Relaxed structures from a DFT study of the etch step (*O)SiF3 + CF2(g) → SiF3-CF2-*O (CF2 inserting into the Si-O back bond; once the site has reacted with 2 HF) on α-cristobalite SiO2(101) with 4.9 single silanols per nm²

They can include metastable forms, forms that only their symmetry keeps from distorting, and reference structures, such as a clean host or a free molecule. Many lattices were held, and may come from another functional. Learned potentials proposed many of the starting structures, and made any amorphous part.

A slab (1 C, 5 F, 17 H, 63 O and 32 Si atoms), relaxed in r2SCAN+rVV10 with the first 40 atoms held:
118
Lattice="12.8567 0 0 -2.0524 12.6918 0 0 0 25" pbc="T T F"
H 7.08 2.814 6
H 3.353 5.987 6
H -0.375 9.16 6
H 8.755 12.333 6
H 1.73 0.184 6.474
H 10.859 3.357 6.474
H 7.132 6.53 6.474
H 3.405 9.703 6.474
O 5.86 1.102 7.332
O 2.133 4.275 7.332
O 11.262 7.448 7.332
O 7.535 10.621 7.332
Si 6.589 2.542 7.355
Si 2.862 5.715 7.355
Si -0.866 8.888 7.355
Si 8.264 12.061 7.355
Si 2.254 0.295 7.843
O 9.267 0.518 7.774
Si 11.383 3.467 7.843
O 5.539 3.691 7.774
Si 7.656 6.64 7.843
O 1.812 6.864 7.774
Si 3.929 9.813 7.843
O 10.941 10.037 7.774
O 0 2.816 7.898
O 9.129 5.989 7.898
O 5.402 9.162 7.898
O 1.675 12.335 7.898
Si 5.232 0.017 8.345
O 2.383 1.84 8.29
Si 1.505 3.19 8.345
O 11.512 5.013 8.29
Si 10.634 6.363 8.345
O 7.785 8.186 8.29
Si 6.907 9.536 8.345
O 4.058 11.358 8.29
O 7.806 2.577 8.414
O 4.078 5.75 8.414
O 0.351 8.923 8.414
O 9.481 12.096 8.414
Si 9.106 1.721 8.847
O 10.409 2.671 8.87
Si 5.379 4.893 8.851
O 6.679 5.85 8.86
Si 1.65 8.063 8.853
O 2.952 9.022 8.862
Si 10.779 11.237 8.854
O -0.776 12.193 8.862
O 1.535 3.875 9.802
O 10.664 7.054 9.802
O 6.962 10.153 9.829
O 5.237 0.616 9.852
O 5.213 4.295 10.34
O 1.46 7.471 10.342
O 10.55 10.679 10.35
O 8.92 1.128 10.361
H 5.548 12.047 10.849
O 0.097 2.245 11.231
Si 0.864 3.671 11.248
O 9.058 5.56 11.205
Si 9.953 6.906 11.237
O 1.577 11.758 11.241
Si 4.504 0.434 11.294
O 5.362 8.646 11.334
Si 6.225 10.004 11.258
O 5.24 11.301 11.385
O 9.004 8.169 11.548
O 3.57 1.721 11.599
O -0.166 4.875 11.558
Si 9.489 1.551 11.826
Si 5.685 4.584 11.865
Si 1.913 7.734 11.879
Si 11.027 10.921 11.881
O 9.617 3.141 11.986
O 5.786 6.17 12.14
O -0.399 10.225 12.119
O 10.905 0.882 12.156
O 7.156 3.98 12.157
O 3.371 7.109 12.165
O 2.023 9.316 12.176
O -1.646 12.495 12.196
Si 8.694 4.435 12.312
H 4.223 12.372 12.325
Si 12.477 1.196 12.375
O 2.023 3.712 12.371
O 11.101 6.841 12.374
Si 4.914 7.506 12.41
O 7.349 10.046 12.412
Si 1.137 10.656 12.359
O 5.597 0.367 12.493
Si 3.348 2.857 12.74
Si -0.426 5.983 12.717
Si 8.697 9.22 12.749
O 4.63 3.836 12.834
O 0.836 6.985 12.831
O 8.352 0.933 12.855
O 9.936 10.251 12.869
O -0.115 1.85 13.839
O 8.99 5.003 13.803
O 5.121 8.044 13.919
O 1.295 11.256 13.856
H 9.911 4.967 14.105
O -0.799 5.238 14.119
O 8.358 8.439 14.133
C 8.464 0.793 14.188
H 0.79 1.787 14.18
O 2.977 2.198 14.179
H 6.026 8.188 14.224
H 2.188 11.315 14.211
H -0.345 4.415 14.331
H 8.832 7.626 14.339
F 7.242 12.43 14.487
H 3.677 1.733 14.648
F 9.084 1.906 14.729
F 4.165 11.795 14.887
F 5.79 1.634 15.07
Si 6.874 0.501 15.199
F 7.336 0.475 16.696

A slab (1 C, 5 F, 17 H, 63 O and 32 Si atoms), relaxed in r2SCAN+rVV10 with the first 40 atoms held:
118
Lattice="12.8567 0 0 -2.0524 12.6918 0 0 0 25" pbc="T T F"
H 7.08 2.814 6
H 3.353 5.987 6
H -0.375 9.16 6
H 8.755 12.333 6
H 1.73 0.184 6.474
H 10.859 3.357 6.474
H 7.132 6.53 6.474
H 3.405 9.703 6.474
O 5.86 1.102 7.332
O 2.133 4.275 7.332
O 11.262 7.448 7.332
O 7.535 10.621 7.332
Si 6.589 2.542 7.355
Si 2.862 5.715 7.355
Si -0.866 8.888 7.355
Si 8.264 12.061 7.355
Si 2.254 0.295 7.843
O 9.267 0.518 7.774
Si 11.383 3.467 7.843
O 5.539 3.691 7.774
Si 7.656 6.64 7.843
O 1.812 6.864 7.774
Si 3.929 9.813 7.843
O 10.941 10.037 7.774
O 0 2.816 7.898
O 9.129 5.989 7.898
O 5.402 9.162 7.898
O 1.675 12.335 7.898
Si 5.232 0.017 8.345
O 2.383 1.84 8.29
Si 1.505 3.19 8.345
O 11.512 5.013 8.29
Si 10.634 6.363 8.345
O 7.785 8.186 8.29
Si 6.907 9.536 8.345
O 4.058 11.358 8.29
O 7.806 2.577 8.414
O 4.078 5.75 8.414
O 0.351 8.923 8.414
O 9.481 12.096 8.414
Si 1.652 8.064 8.848
Si 9.107 1.72 8.852
O 10.408 2.676 8.867
Si 5.374 4.89 8.851
O 6.681 5.841 8.865
O 2.955 9.025 8.871
Si 10.779 11.238 8.851
O -0.773 12.191 8.866
O 5.225 0.643 9.834
O 1.544 3.864 9.806
O 10.684 7.011 9.822
O 6.917 10.164 9.832
O 5.151 4.288 10.335
O 1.473 7.472 10.338
O 10.56 10.67 10.347
O 8.95 1.159 10.371
O 0.176 2.171 11.235
O 5.653 8.31 11.233
O 1.749 11.644 11.247
Si 4.574 0.38 11.29
Si 0.916 3.612 11.264
O 9.16 5.453 11.256
Si 10.035 6.816 11.282
Si 6.259 9.814 11.263
O -0.122 4.792 11.623
O 9.057 8.059 11.598
O 5.031 10.845 11.578
O 3.525 1.545 11.671
H 4.183 10.399 11.714
Si 9.527 1.467 11.846
Si 5.71 4.403 11.85
O 7.201 3.785 11.942
Si 1.994 7.669 11.858
Si 11.083 10.867 11.867
O -0.323 10.172 12.03
O 10.959 0.795 12.112
O 3.465 7.036 12.054
H 4.483 12.574 12.109
O 9.657 3.036 12.179
O 2.138 9.251 12.207
O -1.582 12.429 12.234
Si 8.681 4.327 12.307
O 5.825 5.94 12.317
Si 1.206 10.575 12.344
O 5.759 0.396 12.402
Si 12.521 1.129 12.372
O 2.106 3.652 12.359
O 11.197 6.773 12.403
Si 5.02 7.334 12.376
O 7.418 9.994 12.375
O 8.408 0.747 12.841
Si 3.359 2.722 12.774
O 4.72 3.59 12.835
Si -0.329 5.919 12.778
O 0.933 6.939 12.825
Si 8.755 9.156 12.752
O 10.015 10.168 12.86
O -0.12 1.803 13.836
O 8.785 5.025 13.772
O 5.143 8.034 13.829
O 1.326 11.187 13.843
C 8.271 0.858 14.167
H 0.786 1.785 14.185
O 2.926 2.118 14.22
O -0.527 5.231 14.225
H 6.033 8.183 14.176
O 8.399 8.417 14.156
H -0.424 4.275 14.287
H 8.836 7.577 14.34
H 2.122 10.949 14.328
F 8.175 2.21 14.539
H 8.795 4.446 14.539
F 4.288 11.323 14.501
H 3.543 1.522 14.657
F 9.399 0.413 14.802
Si 6.761 0.052 15.03
F 5.5 0.993 15.109
F 5.181 12.549 16.514

A slab (1 C, 5 F, 17 H, 63 O and 32 Si atoms), relaxed in r2SCAN+rVV10 with the first 40 atoms held:
118
Lattice="12.8567 0 0 -2.0524 12.6918 0 0 0 25" pbc="T T F"
H 7.08 2.814 6
H 3.353 5.987 6
H -0.375 9.16 6
H 8.755 12.333 6
H 1.73 0.184 6.474
H 10.859 3.357 6.474
H 7.132 6.53 6.474
H 3.405 9.703 6.474
O 5.86 1.102 7.332
O 2.133 4.275 7.332
O 11.262 7.448 7.332
O 7.535 10.621 7.332
Si 6.589 2.542 7.355
Si 2.862 5.715 7.355
Si -0.866 8.888 7.355
Si 8.264 12.061 7.355
Si 2.254 0.294 7.843
O 9.266 0.518 7.774
Si 11.383 3.467 7.843
O 5.539 3.691 7.774
Si 7.656 6.64 7.843
O 1.812 6.864 7.774
Si 3.929 9.813 7.843
O 10.942 10.037 7.774
O 0 2.816 7.898
O 9.129 5.989 7.898
O 5.402 9.162 7.898
O 1.675 12.335 7.898
Si 5.232 0.017 8.345
O 2.383 1.84 8.29
Si 1.505 3.19 8.345
O 11.512 5.013 8.29
Si 10.634 6.363 8.345
O 7.785 8.186 8.29
Si 6.907 9.536 8.345
O 4.058 11.358 8.29
O 7.806 2.577 8.414
O 4.078 5.75 8.414
O 0.351 8.923 8.414
O 9.48 12.096 8.414
Si 9.106 1.72 8.847
O 10.409 2.67 8.871
Si 5.379 4.893 8.851
O 6.678 5.851 8.861
Si 1.651 8.064 8.853
O 2.953 9.022 8.863
Si 10.779 11.237 8.853
O -0.777 12.194 8.863
O 1.536 3.875 9.803
O 10.661 7.054 9.803
O 6.963 10.154 9.829
O 5.238 0.62 9.851
O 5.214 4.296 10.341
O 1.462 7.471 10.342
O 10.555 10.674 10.348
O 8.918 1.123 10.359
H 5.554 12.055 10.849
O 0.091 2.256 11.237
O 9.059 5.563 11.214
Si 9.952 6.91 11.239
O 1.57 11.766 11.235
Si 4.501 0.44 11.29
Si 0.866 3.678 11.25
O 5.359 8.652 11.333
Si 6.223 10.009 11.257
O 5.239 11.308 11.38
O 3.573 1.73 11.596
O -0.158 4.888 11.562
O 9.005 8.174 11.553
Si 9.489 1.548 11.824
Si 5.687 4.588 11.865
Si 1.916 7.741 11.877
Si 11.03 10.924 11.878
O 9.614 3.137 11.98
O 5.785 6.174 12.135
O -0.399 10.228 12.129
O 10.905 0.878 12.153
O 7.156 3.983 12.161
O 3.371 7.115 12.169
O 2.026 9.324 12.164
O -1.641 12.5 12.18
Si 8.696 4.433 12.316
H 4.219 12.373 12.318
Si 12.476 1.196 12.373
O 2.024 3.713 12.376
O 11.102 6.849 12.375
Si 4.916 7.511 12.41
O 7.346 10.051 12.412
Si 1.139 10.663 12.355
O 5.594 0.366 12.49
Si 3.352 2.861 12.741
Si -0.423 5.996 12.719
Si 8.696 9.229 12.75
O 4.631 3.844 12.836
O 0.837 7 12.834
O 8.353 0.927 12.853
O 9.934 10.262 12.866
O -0.12 1.834 13.844
O 8.994 4.985 13.811
O 5.128 8.047 13.919
O 1.306 11.261 13.852
H 9.918 4.962 14.104
O -0.799 5.257 14.123
O 8.355 8.459 14.139
C 8.468 0.786 14.186
H 0.784 1.77 14.187
O 2.988 2.199 14.181
H 6.035 8.196 14.219
H 2.205 11.354 14.184
H -0.319 4.456 14.363
H 8.858 7.673 14.375
F 7.244 12.421 14.485
H 3.698 1.752 14.653
F 9.087 1.897 14.729
F 4.163 11.788 14.869
F 5.798 1.629 15.071
Si 6.877 0.489 15.193
F 7.336 0.446 16.69
